Relaxed structures from a DFT study of an O vacancy near the interface of amorphous HfO2 on amorphous In3GaZn2O8

They can include metastable forms and reference structures, such as a clean host or a free molecule. Learned potentials proposed many of the starting structures, and made any amorphous part.

A reaction's end (Ga10H2Hf40In30O159Zn20, charge +2), relaxed in r2SCAN:
261
Lattice="11 0 0 0 11 0 0 0 26.6804" pbc="T T T"
O 7.936 1.442 0.019
O 4.375 5.66 0.3
In 1.732 9.225 0.276
O 4.949 10.998 0.53
H 7.305 1.862 0.641
Ga 0.869 4.121 0.733
O 3.485 8.216 0.691
O 10.532 5.407 0.921
In 9.784 1.849 1.08
Zn 4.991 1.854 1.098
O 0.366 7.79 1.132
O 7.068 5.173 1.36
Zn 6.867 7.233 1.403
O 7.425 9.773 1.386
O 8.805 7.33 1.539
In 9.607 9.363 1.787
O 0.655 2.621 1.878
O 0.697 10.212 1.889
In 1.903 0.932 2.011
O 1.958 5.053 1.988
In 4.853 9.474 1.954
In 3.669 6.465 2.07
O 6.557 2.23 2.339
Zn 5.952 4.064 2.444
In 8.912 5.265 2.358
Ga 0.746 6.46 2.418
O 9.253 0.38 2.484
O 3.595 2.141 2.463
Zn 7.255 0.308 2.564
O 5.402 7.568 2.715
O 9.213 3.2 2.791
O 3.117 10.377 2.929
O 2.143 7.354 3.25
Zn 3.056 3.791 3.334
O 4.642 4.989 3.43
O 5.737 10.635 3.591
O 10.514 5.938 3.675
In 1.514 9.233 3.717
Zn 4.196 0.778 3.893
O 10.245 9.073 3.874
Zn 7.785 2.477 3.961
In 0.022 3.404 4.043
O 0.69 1.283 4.25
O 7.88 5.607 4.219
In 9.95 0.112 4.54
In 5.756 6.563 4.662
In 9.231 7.367 4.705
O 1.876 3.974 4.8
O 7.267 8.085 4.841
O 7.977 0.67 4.882
In 6.618 9.901 5.397
O 3.48 1.349 5.514
O 7.029 3.094 5.64
O 9.765 3.647 5.649
O 3.831 6.923 5.656
O 1.835 9.297 5.759
Ga 8.064 4.655 5.865
In 1.524 1.159 6.253
In 2.605 5.286 6.26
O 6.307 5.506 6.364
O 4.725 9.72 6.362
O 10.652 0.045 6.52
Ga 3.343 8.469 6.535
O 9.88 7.967 6.565
Ga 4.241 0.425 6.946
In 7.617 1.443 6.943
Zn 5.484 3.591 6.894
Zn 0.323 9.171 7.005
O 7.488 10.373 7.216
O 5.564 1.582 7.417
O 8.816 5.338 7.432
O 3.816 4.249 7.523
O 0.985 5.552 7.467
In 10.561 3.99 7.684
O 2.704 0.301 7.91
O 0.838 2.27 7.925
Ga 9.132 7.072 7.954
O 9.06 2.333 8.075
Zn 6.353 6.069 8.184
O 2.817 8.096 8.261
In 10.29 0.584 8.574
O 7.517 7.576 8.742
O 6.329 4.087 8.797
O 0.482 9.775 8.867
Zn 1.452 6.729 8.986
In 7.021 9.697 9.115
O 10.405 7.032 9.29
Zn 5.415 1.325 9.447
Zn 2.111 1.952 9.371
In 2.618 9.799 9.535
In 4.307 4.468 9.584
O 4.963 10.389 9.586
O 7.283 1.199 9.708
O 9.047 10.039 9.741
In 8.004 3.36 9.762
O 10.031 4.251 9.798
O 5.266 6.435 9.829
O 3.975 2.447 9.886
O 2.636 5.662 10.24
Ga 10.502 8.808 10.268
O 10.426 1.217 10.522
O 2.306 0.464 10.748
O 1.332 8.037 10.71
Ga 9.791 5.918 10.785
In 7.001 7.076 11.01
In 3.753 7.209 11.105
O 1.648 2.974 11.197
O 7.995 5.269 11.164
O 6.638 9.106 11.181
In 8.527 0.575 11.263
O 9.158 7.672 11.337
In 10.599 3.047 11.592
O 3.537 9.167 11.606
Ga 5.14 10.14 11.568
O 8.488 2.702 11.773
Zn 0.756 0.398 11.852
In 3.554 1.928 11.938
O 4.056 4.09 12.08
In 2.027 4.805 12.113
O 10.8 9.707 12.085
O 5.43 0.9 12.23
O 10.864 5.253 12.181
O 5.385 6.779 12.544
In 1.346 8.369 12.794
Zn 8.053 4.23 12.899
In 9.127 8.808 13.108
O 8.07 10.714 13.056
O 10.812 1.526 13.158
O 2.579 6.61 13.206
Ga 4.99 5.112 13.253
O 2.607 1.011 13.585
O 5.202 9.867 13.686
O 6.401 4.105 13.795
O 10.712 7.526 13.884
O 1.227 3.95 13.967
Zn 5.866 8.06 13.989
O 7.717 7.709 14.068
Hf 6.362 0.428 14.215
Zn 3.379 10.381 14.344
O 9.194 4.626 14.413
Hf 10.977 5.612 14.377
Zn 9.764 0.739 14.668
Hf 1.175 2.052 14.689
O 2.232 8.786 14.703
O 4.321 5.303 14.995
O 5.202 1.944 15.09
Hf 3.15 6.991 15.337
O 8.077 0.44 15.41
O 0.475 10.97 15.385
Zn 8.287 6.723 15.558
O 10.417 2.443 15.673
O 4.898 7.99 15.684
Hf 5.819 3.906 15.76
O 1.493 5.936 15.843
O 2.457 2.393 16.234
O 5.853 10.775 16.189
O 10.002 5.972 16.267
O 3.115 10.73 16.309
O 7.484 2.814 16.388
Hf 9.245 3.887 16.417
O 6.96 5.455 16.383
Hf 1.353 9.757 16.644
Hf 4.342 1.222 16.835
O 7.646 7.959 17.047
Hf 5.824 8.953 17.206
Hf 7.792 0.928 17.324
O 2.533 7.832 17.323
O 4.662 3.427 17.351
O 10.815 8.303 17.367
O 0.136 4.118 17.598
Hf 0.64 6.428 17.647
O 9.501 10.692 17.665
Hf 2.014 3.32 17.916
O 8.627 4.649 18.225
O 5.94 1.286 18.312
O 9.231 2.068 18.298
Hf 7.07 6.025 18.344
Hf 9.052 8.818 18.32
O 5.308 7.386 18.423
O 7.243 10.044 18.535
O 1.295 10.667 18.483
O 4.505 9.897 18.569
O 3.36 1.889 18.676
O 2.189 5.192 18.72
O 0.879 2.137 19.138
Hf 10.481 0.56 19.245
Hf 3.563 8.136 19.273
Hf 5.232 3.004 19.415
Hf 10.055 3.675 19.42
O 5.998 4.819 19.383
O 10.68 5.875 19.508
O 8.349 7.194 19.477
O 1.457 7.723 19.734
O 10.011 9.476 20.013
Hf 2.522 0.631 20.05
Hf 5.952 10.734 20.06
O 6.817 2.409 20.501
Hf 1.532 5.787 20.622
O 3.623 6.617 20.637
O 4.523 1.037 20.73
O 8.734 4.505 20.739
O 2.758 9.671 20.721
O 9.819 1.951 20.765
O 0.663 0.174 21.009
O 0.507 3.999 21.033
O 5.202 9.107 21.004
O 4.263 3.687 21.111
Hf 9.313 6.364 21.1
Hf 0.719 9.07 21.181
O 7.415 10.736 21.406
O 2.316 1.907 21.686
Hf 7.504 3.473 21.943
O 0.105 6.998 21.897
Hf 0.364 2.154 22.044
Hf 4.4 5.488 22.15
O 8.028 7.614 22.073
O 6.424 5.175 22.359
O 2.28 5.644 22.52
Hf 4.122 2.143 22.618
Hf 3.945 9.137 22.567
Hf 8.203 9.519 22.65
O 1.974 8.587 22.828
O 10.2 9.434 22.824
O 4.208 0.04 23.141
O 8.885 5.379 23.067
O 6.17 2.34 23.235
O 4.806 7.333 23.277
O 8.805 2.671 23.412
O 4.051 4.053 23.59
O 0.577 0.701 23.741
O 0.42 3.283 23.79
Hf 7.267 6.54 23.753
Hf 1.385 6.887 23.794
O 7.267 8.585 24.256
O 8.549 10.925 24.334
Hf 9.792 4.268 24.517
Hf 7.431 1.697 24.622
O 3.189 1.861 24.558
Hf 10.493 10.257 24.702
O 10.963 5.934 24.89
O 3.788 9.181 24.861
O 6.138 0.174 25.019
O 5.787 5.737 24.973
O 2.81 6.268 25.046
Hf 4.08 0.117 25.266
Hf 1.139 1.907 25.276
O 0.584 8.526 25.251
H 7.919 3.606 25.396
O 8.437 6.123 25.488
Hf 4.477 7.325 25.542
Hf 3.903 4.241 25.558
Hf 7.237 9.738 26.026
O 10.761 0.612 26.213
O 10.504 3.186 26.183
O 2.154 3.526 26.246
Zn 6.852 4.648 26.214
O 9.266 9.115 26.189
O 5.386 3.035 26.261
Hf 10.035 7.105 26.35
O 2.317 0.308 26.464
O 6.064 8.19 26.557

A reaction's end (Ga10H2Hf40In30O159Zn20, charge +2), relaxed in r2SCAN:
261
Lattice="11 0 0 0 11 0 0 0 26.6804" pbc="T T T"
O 7.822 1.034 0.031
In 1.713 9.239 0.195
H 7.555 3.405 0.303
O 4.482 5.511 0.304
O 4.884 0.006 0.535
O 3.499 8.213 0.616
Ga 0.846 4.117 0.723
O 10.503 5.397 0.941
In 9.625 1.828 0.968
O 0.492 7.715 1.043
Zn 5.029 1.876 1.08
O 7.383 9.65 1.413
O 8.921 7.407 1.594
O 7.002 5.501 1.698
O 0.552 2.618 1.838
In 9.63 9.442 1.783
O 0.693 10.174 1.849
Zn 6.989 7.696 1.856
O 1.978 5.047 1.954
In 3.702 6.466 2.007
In 4.702 9.546 1.995
In 1.8 0.962 2.087
Zn 7.18 0.439 2.176
O 3.541 2.181 2.38
O 6.428 2.343 2.422
In 8.933 5.3 2.417
Ga 0.784 6.451 2.406
O 9.196 0.408 2.479
Zn 5.931 4.162 2.513
O 9.14 3.211 2.787
O 5.266 7.69 2.814
O 3.051 10.452 2.998
O 2.181 7.37 3.209
Zn 3.034 3.82 3.303
O 4.585 5.059 3.484
O 5.762 10.771 3.473
O 10.569 5.96 3.688
In 1.504 9.214 3.734
Zn 4.233 0.908 3.837
O 10.273 9.114 3.888
Zn 7.719 2.445 3.967
In 10.983 3.408 4.012
O 0.685 1.282 4.212
O 7.964 5.669 4.315
In 9.922 0.145 4.535
O 7.281 8.173 4.62
In 5.732 6.616 4.697
In 9.255 7.406 4.71
O 1.855 3.947 4.786
O 7.982 0.717 4.937
In 6.621 9.974 5.275
O 3.484 1.385 5.482
O 7.043 3.125 5.68
O 9.801 3.661 5.67
O 3.821 6.925 5.691
O 1.823 9.27 5.776
Ga 8.098 4.664 5.9
In 1.536 1.191 6.233
In 2.608 5.269 6.232
O 4.724 9.733 6.267
O 6.33 5.566 6.378
O 10.67 0.074 6.51
Ga 3.349 8.483 6.544
O 9.854 7.991 6.584
Ga 4.25 0.428 6.889
Zn 5.498 3.609 6.888
In 7.616 1.434 6.983
Zn 0.31 9.193 7.005
O 7.433 10.347 7.171
O 5.555 1.585 7.406
O 3.826 4.252 7.514
O 8.829 5.324 7.487
O 1.008 5.565 7.464
In 10.592 3.998 7.693
O 2.726 0.303 7.88
O 0.864 2.275 7.933
Ga 9.144 7.067 7.974
O 9.083 2.339 8.082
Zn 6.35 6.086 8.202
O 2.865 8.111 8.286
In 10.325 0.604 8.576
O 6.333 4.095 8.796
O 7.534 7.576 8.764
O 0.505 9.787 8.869
Zn 1.483 6.742 8.975
In 7.029 9.694 9.087
O 10.439 7.047 9.293
Zn 5.404 1.318 9.424
Zn 2.131 1.96 9.381
In 2.646 9.822 9.531
In 4.314 4.471 9.578
O 4.964 10.381 9.594
O 7.28 1.203 9.668
In 8.027 3.385 9.741
O 9.059 10.051 9.718
O 10.065 4.255 9.812
O 5.277 6.441 9.847
O 3.985 2.452 9.901
O 2.647 5.662 10.243
Ga 10.523 8.823 10.267
O 10.437 1.215 10.536
O 1.376 8.054 10.719
O 2.323 0.468 10.762
Ga 9.818 5.93 10.781
In 7.016 7.096 11.027
O 8.016 5.288 11.146
In 3.752 7.231 11.088
In 8.514 0.584 11.234
O 1.656 2.966 11.213
O 6.67 9.129 11.175
O 9.185 7.686 11.334
In 10.61 3.043 11.61
Ga 5.167 10.149 11.571
O 8.498 2.709 11.75
O 3.568 9.177 11.657
Zn 0.765 0.408 11.861
In 3.576 1.926 11.959
O 4.064 4.088 12.085
In 2.042 4.798 12.117
O 10.819 9.712 12.084
O 5.449 0.896 12.244
O 10.887 5.268 12.182
O 5.382 6.792 12.55
In 1.367 8.381 12.806
Zn 8.066 4.245 12.864
O 8.082 10.746 13.044
In 9.135 8.829 13.101
O 10.826 1.513 13.194
Ga 5.014 5.113 13.237
O 2.567 6.596 13.229
O 2.628 1.037 13.631
O 5.252 9.88 13.727
O 6.42 4.083 13.756
O 10.719 7.548 13.89
O 1.218 3.938 13.974
O 7.719 7.694 14.017
Zn 5.863 8.053 14.02
Hf 6.414 0.41 14.248
O 9.201 4.653 14.378
Hf 10.991 5.627 14.356
Zn 3.415 10.387 14.355
Zn 9.803 0.713 14.711
Hf 1.179 2.049 14.73
O 2.26 8.785 14.718
O 4.358 5.283 14.992
O 5.187 1.932 15.067
Hf 3.169 6.958 15.329
O 0.538 0.018 15.481
O 8.162 0.237 15.46
Zn 8.277 6.741 15.531
O 10.367 2.442 15.707
Hf 5.845 3.87 15.72
O 4.893 8.001 15.705
O 1.483 5.915 15.83
O 5.895 10.818 16.247
O 2.389 2.393 16.346
O 7.521 2.716 16.32
O 7.025 5.393 16.347
O 9.991 5.971 16.267
O 3.218 10.696 16.323
Hf 9.191 3.924 16.367
Hf 1.427 9.716 16.67
Hf 4.344 1.265 16.835
O 7.639 7.958 17.015
Hf 7.802 0.859 17.331
O 2.536 7.753 17.292
O 10.844 8.277 17.322
Hf 5.847 8.967 17.265
O 4.788 3.375 17.352
Hf 0.606 6.369 17.624
O 10.973 4.045 17.656
O 9.571 10.722 17.92
Hf 1.753 3.137 18.069
O 8.541 4.577 18.217
O 5.933 1.277 18.331
Hf 7.005 5.997 18.334
Hf 9.098 8.769 18.278
O 5.271 7.325 18.357
O 7.272 10.038 18.497
O 1.754 10.313 18.544
O 3.301 1.883 18.723
O 8.926 1.963 18.69
O 2.104 5.051 18.705
O 4.7 9.798 18.842
Hf 3.465 8.124 19.162
O 0.607 1.937 19.28
Hf 5.187 3 19.412
O 8.282 7.163 19.411
Hf 9.89 3.647 19.471
O 5.979 4.801 19.454
O 10.634 5.888 19.494
O 1.457 7.674 19.737
Hf 9.888 0.431 19.831
Hf 2.516 0.489 20.026
O 10.053 9.189 20.032
Hf 6.182 10.989 20.115
O 3.675 6.632 20.541
O 6.738 2.24 20.557
Hf 1.535 5.754 20.599
O 4.508 0.984 20.733
O 8.616 4.556 20.769
O 2.957 9.562 20.822
O 8.135 10.859 20.917
O 0.585 0.07 21.028
O 0.491 4.003 20.973
O 4.181 3.678 21.063
Hf 9.304 6.412 21.065
O 9.575 2.133 21.221
Hf 0.727 8.977 21.233
O 2.311 1.856 21.622
O 5.926 9.693 21.738
O 0.147 6.966 21.913
Hf 0.433 2.207 22.043
Hf 7.566 3.286 22.01
O 7.951 7.615 22.009
Hf 4.459 5.478 22.051
O 6.476 5.031 22.374
O 2.346 5.646 22.471
Hf 7.956 9.57 22.543
Hf 4.089 2.141 22.585
Hf 4.044 9.202 22.614
O 10.054 9.395 22.763
O 2.014 8.576 22.874
O 9.028 5.496 23.038
O 6.107 2.145 23.132
O 3.965 0.099 23.181
O 4.844 7.324 23.18
O 4.097 4.069 23.535
O 0.507 0.743 23.711
O 0.37 3.317 23.741
Hf 7.312 6.483 23.669
Hf 1.444 6.877 23.778
O 8.379 3.003 24.003
O 8.408 10.88 24.224
O 7.294 8.483 24.275
Hf 9.84 4.378 24.54
O 3.14 1.955 24.565
Hf 10.35 10.275 24.59
O 3.832 9.177 24.811
Hf 7.03 1.732 24.943
O 5.796 5.74 24.907
O 6.013 10.997 24.941
O 0.041 5.987 24.958
O 2.885 6.233 25.034
O 0.538 8.563 25.199
Hf 3.993 0.166 25.267
Hf 1.075 1.893 25.286
Hf 3.934 4.156 25.487
O 8.476 5.965 25.519
Hf 4.504 7.351 25.477
O 5.422 2.719 25.977
Hf 7.251 9.705 25.993
O 10.706 0.602 26.167
O 10.467 3.196 26.16
O 2.123 3.562 26.202
O 9.259 9.123 26.184
O 2.257 0.318 26.427
Hf 10.082 7.154 26.372
H 8.082 3.811 26.64
Zn 6.726 5.776 26.566
O 6.157 8.007 26.574

A reaction's end (Ga10H2Hf40In30O159Zn20, charge +2), relaxed in r2SCAN:
261
Lattice="11 0 0 0 11 0 0 0 26.6804" pbc="T T T"
O 4.293 5.631 0.299
In 1.713 9.267 0.267
O 5.012 10.972 0.497
Ga 0.774 4.12 0.731
O 3.486 8.245 0.681
O 10.435 5.398 0.85
In 9.585 1.831 0.971
Zn 5.048 1.86 1.078
O 0.448 7.748 1.119
O 7.004 5.28 1.355
O 7.354 9.682 1.444
O 8.851 7.379 1.571
Zn 6.903 7.473 1.598
O 0.505 2.615 1.831
In 9.56 9.427 1.795
O 0.653 10.2 1.882
O 1.891 5.04 1.981
In 4.78 9.521 1.996
In 1.778 0.97 2.11
In 3.644 6.469 2.071
Zn 7.168 0.414 2.325
In 8.859 5.275 2.325
O 3.52 2.156 2.384
O 9.179 0.411 2.486
O 6.38 2.28 2.508
Zn 5.947 4.145 2.474
Ga 0.742 6.459 2.452
O 9.107 3.207 2.759
O 5.325 7.616 2.767
O 3.063 10.418 2.945
Zn 3.025 3.791 3.31
O 2.136 7.35 3.278
O 4.584 5.021 3.449
O 5.733 10.709 3.544
O 10.478 5.922 3.655
In 1.488 9.233 3.726
Zn 4.215 0.881 3.83
O 10.23 9.091 3.878
Zn 7.719 2.452 3.985
In 10.953 3.42 3.988
O 0.667 1.284 4.204
O 7.853 5.626 4.215
In 9.907 0.131 4.532
In 5.718 6.594 4.688
In 9.201 7.38 4.687
O 1.828 3.951 4.777
O 7.245 8.122 4.784
O 7.965 0.698 4.94
In 6.606 9.949 5.341
O 3.46 1.362 5.474
O 9.752 3.656 5.634
O 7.016 3.109 5.685
O 3.801 6.914 5.675
O 1.813 9.283 5.764
Ga 8.05 4.665 5.859
In 1.512 1.192 6.226
In 2.581 5.263 6.236
O 4.706 9.72 6.315
O 6.301 5.537 6.37
O 10.655 0.066 6.501
Ga 3.327 8.47 6.536
O 9.856 7.968 6.553
Ga 4.22 0.422 6.896
Zn 5.471 3.597 6.888
In 7.595 1.438 6.984
Zn 0.295 9.181 6.992
O 7.442 10.357 7.207
O 5.531 1.575 7.406
O 8.808 5.335 7.431
O 3.8 4.243 7.513
O 0.978 5.555 7.463
In 10.551 3.994 7.671
O 2.695 0.31 7.886
O 0.837 2.281 7.917
Ga 9.127 7.069 7.949
O 9.064 2.338 8.079
Zn 6.345 6.072 8.192
O 2.824 8.102 8.271
In 10.299 0.594 8.564
O 6.317 4.091 8.794
O 7.518 7.565 8.752
O 0.475 9.779 8.857
Zn 1.452 6.734 8.979
In 7.005 9.677 9.101
O 10.402 7.038 9.285
Zn 5.389 1.309 9.423
Zn 2.116 1.954 9.359
In 2.617 9.809 9.524
In 4.296 4.47 9.574
O 4.944 10.379 9.595
O 7.264 1.216 9.681
O 9.035 10.04 9.728
In 7.998 3.373 9.756
O 10.03 4.257 9.796
O 5.263 6.432 9.843
O 3.971 2.45 9.891
O 2.633 5.667 10.24
Ga 10.497 8.812 10.263
O 10.419 1.211 10.519
O 2.303 0.466 10.745
O 1.324 8.042 10.711
Ga 9.793 5.922 10.782
In 7 7.075 11.022
In 3.753 7.214 11.108
In 8.504 0.576 11.236
O 1.646 2.972 11.197
O 7.997 5.269 11.167
O 6.629 9.103 11.171
O 9.158 7.673 11.338
In 10.597 3.044 11.581
O 3.526 9.167 11.626
Ga 5.133 10.133 11.571
Zn 0.748 0.398 11.842
O 8.487 2.698 11.764
In 3.556 1.924 11.94
O 4.054 4.088 12.087
In 2.027 4.804 12.111
O 10.797 9.709 12.088
O 5.43 0.889 12.237
O 10.866 5.253 12.181
O 5.386 6.786 12.56
In 1.35 8.375 12.795
Zn 8.062 4.224 12.897
O 8.055 10.712 13.029
In 9.125 8.812 13.106
O 10.83 1.531 13.162
O 2.584 6.611 13.21
Ga 4.995 5.111 13.252
O 2.629 1.017 13.608
O 5.205 9.858 13.701
O 6.408 4.103 13.789
O 10.712 7.526 13.885
O 1.237 3.955 13.97
Zn 5.859 8.051 14.032
O 7.717 7.719 14.079
Hf 6.376 0.405 14.214
O 9.199 4.621 14.413
Hf 10.976 5.609 14.37
Zn 3.388 10.38 14.371
Zn 9.787 0.748 14.665
Hf 1.189 2.059 14.694
O 2.233 8.789 14.714
O 4.342 5.301 15.003
O 5.216 1.934 15.086
Hf 3.16 6.984 15.329
O 8.111 0.38 15.397
O 0.511 10.995 15.399
Zn 8.288 6.729 15.561
O 10.42 2.447 15.68
O 4.893 7.999 15.729
Hf 5.842 3.889 15.75
O 1.492 5.938 15.835
O 5.87 10.765 16.209
O 2.47 2.384 16.252
O 9.995 5.956 16.275
O 7.506 2.777 16.362
Hf 9.24 3.885 16.427
O 7.012 5.411 16.386
O 3.156 10.697 16.359
Hf 1.352 9.749 16.649
Hf 4.365 1.224 16.828
O 7.643 7.933 17.071
Hf 7.839 0.896 17.305
O 2.526 7.812 17.314
O 10.83 8.271 17.34
Hf 5.844 8.961 17.277
O 4.692 3.42 17.359
O 0.133 4.109 17.612
Hf 0.615 6.38 17.637
O 9.567 10.664 17.662
Hf 2.002 3.281 17.944
O 5.979 1.292 18.301
O 9.221 2.023 18.341
O 8.631 4.609 18.262
Hf 7.079 6.002 18.35
Hf 9.086 8.795 18.319
O 5.305 7.32 18.414
O 7.286 10.053 18.517
O 1.382 10.595 18.514
O 3.385 1.856 18.687
O 2.19 5.184 18.709
O 4.599 9.811 18.753
O 0.862 2.08 19.096
Hf 3.502 8.066 19.175
Hf 10.501 0.503 19.293
Hf 5.224 2.984 19.407
Hf 10.06 3.639 19.447
O 6.074 4.756 19.428
O 10.667 5.858 19.532
O 8.355 7.161 19.476
O 1.452 7.713 19.762
O 10.122 9.39 19.96
Hf 2.642 0.512 20.052
Hf 6.239 10.983 20.145
O 6.804 2.27 20.516
Hf 1.517 5.765 20.615
O 3.659 6.626 20.602
O 4.578 1.035 20.763
O 9.899 1.922 20.783
O 8.787 4.452 20.849
O 2.976 9.558 20.777
O 0.766 0.096 21.014
O 0.57 3.963 20.997
O 4.271 3.685 21.096
Hf 9.286 6.359 21.14
O 7.981 10.901 21.061
Hf 0.729 9.024 21.233
O 2.366 1.884 21.604
O 5.834 9.594 21.654
O 0.088 6.97 21.919
Hf 0.447 2.1 22.015
Hf 7.429 3.442 21.959
O 7.983 7.648 22.021
Hf 4.377 5.49 22.121
O 6.393 5.169 22.309
O 2.272 5.664 22.502
Hf 7.988 9.604 22.523
Hf 4.109 2.164 22.636
Hf 4.061 9.18 22.628
O 10.085 9.399 22.779
O 2.004 8.569 22.868
O 3.99 0.096 23.173
O 6.127 2.335 23.231
O 8.798 5.469 23.195
O 4.905 7.3 23.223
O 8.713 2.724 23.449
O 4.016 4.075 23.572
O 0.553 0.694 23.721
O 0.441 3.269 23.733
Hf 7.127 6.647 23.657
Hf 1.358 6.897 23.793
O 7.164 8.674 24.239
O 8.477 10.963 24.211
Hf 9.841 4.193 24.435
O 3.182 1.941 24.616
Hf 10.384 10.249 24.619
Hf 7.388 1.693 24.729
O 3.878 9.165 24.828
O 6.055 0.188 24.905
O 10.856 5.965 24.886
O 5.789 5.734 25.001
O 2.808 6.283 25.011
Hf 4.043 0.137 25.265
Hf 1.108 1.852 25.301
O 0.54 8.533 25.255
H 7.943 3.671 25.542
Hf 3.8 4.218 25.531
O 8.255 6.525 25.555
Hf 4.497 7.305 25.598
Hf 7.199 9.846 26.034
O 10.429 3.138 26.113
H 7.554 6.958 26.086
O 10.745 0.572 26.18
O 5.323 3.037 26.229
O 2.036 3.555 26.218
O 9.229 9.182 26.198
Zn 6.708 4.548 26.275
Hf 10.109 7.186 26.37
O 2.305 0.306 26.456
O 6.143 8.125 26.546
O 7.849 1.103 26.635
